Relaxed crystal structures

SrBeH4 (I41/amd), relaxed in r2SCAN:
{"group": "I4_1/amd", "origin": 2, "cell": {"a": 4.58, "c": 12.139}, "sites": [["Sr", "4a", 0, 0.75, 0.125], ["Be", "4b", 0, 0.25, 0.375], ["H", "16h", 0, 0.0082, 0.6903]]}

NaAlH4 (I41/amd), relaxed in r2SCAN:
{"group": "I4_1/amd", "origin": 2, "cell": {"a": 5.243, "c": 11.101}, "sites": [["Na", "4a", 0, 0.75, 0.125], ["Al", "4b", 0, 0.25, 0.375], ["H", "16h", 0, 0.0059, 0.7063]]}

LiAlH4 (I41/a), relaxed in r2SCAN:
{"group": "I4_1/a", "origin": 2, "cell": {"a": 4.565, "c": 10.278}, "sites": [["Li", "4a", 0, 0.25, 0.125], ["Al", "4b", 0, 0.25, 0.625], ["H", "16f", 0.2526, 0.4232, 0.5427]]}
